Relaxed surfaces of CaLaSn2 (Amm2)

Miller indices refer to the conventional cell with roughly a = 4.4 Å, b = 4.8 Å, c = 11.8 Å. A slab's termination, or an adsorbate's site, needn't be the most stable one. Unless it was free, the lattice is the bulk crystal's, which may come from another functional.

A (001) slab (3 Ca, 3 La and 6 Sn atoms), relaxed in r2SCAN with the first 4 atoms held:
12
Lattice="4.3894 0 0 0 4.8314 0 0 0 30.62" pbc="T T F"
Ca 0 2.416 13.715
Sn 2.195 0 14.29
Sn 0 0 16.305
La 2.195 2.416 16.905
Ca 0 0 7.941
Sn 2.195 2.416 8.329
Sn 0 2.416 10.364
La 2.195 0 11.036
Ca 0 0 19.574
Sn 2.195 2.416 20.208
Sn 0 2.416 22.295
La 2.195 0 22.675

A (111) slab (5 Ca, 5 La and 10 Sn atoms), relaxed in r2SCAN with the first 6 atoms held:
20
Lattice="6.371 0 0 1.8319 6.2652 0 0 0 29.1992" pbc="T T F"
Sn 5.989 2.862 11.983
Sn 1.482 3.854 14.084
La 1.121 0.559 14.244
Ca 4.541 2.96 14.962
Sn 5.989 5.937 15.115
Sn 6.021 0.664 17.216
Sn 3.149 3.799 7.812
La 2.858 0.565 8.008
Ca 6.307 3.107 8.723
Sn 7.873 6.06 8.686
Sn 1.432 0.733 10.955
La 2.954 3.711 11.116
Ca 6.385 6.152 11.812
La 1.127 3.645 17.372
Ca 4.54 6.067 18.059
Sn 4.257 2.811 18.228
La 5.629 0.497 20.513
Sn 5.918 3.803 20.506
Ca 2.76 3.041 21.128
Sn 4.225 6.049 21.321

A (110) slab (7 Ca, 7 La and 14 Sn atoms), relaxed in r2SCAN:
28
Lattice="6.5275 0 0 0 11.7904 0 0 0 25.3864" pbc="T T F"
Sn 6.303 3.379 7.844
Ca 6.346 0.062 7.93
La 3.123 2.656 7.866
Sn 3.047 11.193 7.881
Sn 1.485 5.269 9.281
Sn 4.74 9.252 9.292
La 1.469 8.654 9.448
Ca 4.749 5.876 9.454
Ca 2.959 0.005 11.087
La 6.211 2.666 11.08
Sn 2.922 3.33 11.096
Sn 6.187 11.128 11.108
Sn 4.427 5.346 12.693
Ca 1.164 5.869 12.693
La 4.427 8.595 12.693
Sn 1.164 9.157 12.693
Ca 5.896 0.005 14.3
La 2.644 2.666 14.307
Sn 5.933 3.33 14.29
Sn 2.668 11.128 14.278
Ca 4.106 5.876 15.932
La 0.858 8.654 15.938
Sn 0.842 5.269 16.106
Sn 4.115 9.252 16.094
Ca 2.508 0.062 17.456
La 5.732 2.656 17.52
Sn 2.552 3.379 17.543
Sn 5.808 11.193 17.505

A (100) slab (4 Ca, 4 La and 8 Sn atoms), relaxed in r2SCAN with the first 8 atoms held:
16
Lattice="4.8314 0 0 2.4157 5.8952 0 0 0 31.0028" pbc="T T F"
Sn 2.416 0.577 12.209
La 4.831 3.192 12.209
Ca 4.831 0.002 14.404
Sn 2.416 2.592 14.404
Sn 2.416 0.577 16.599
La 4.831 3.192 16.599
Ca 4.831 0.002 18.793
Sn 2.416 2.592 18.793
Sn 2.416 0.788 7.671
La 4.831 3.075 7.774
Ca 2.416 5.882 9.925
Sn 2.416 2.56 9.996
Sn 2.416 0.645 21.035
La 4.831 3.219 21.106
Ca 4.831 0.088 23.265
Sn 2.416 2.43 23.328
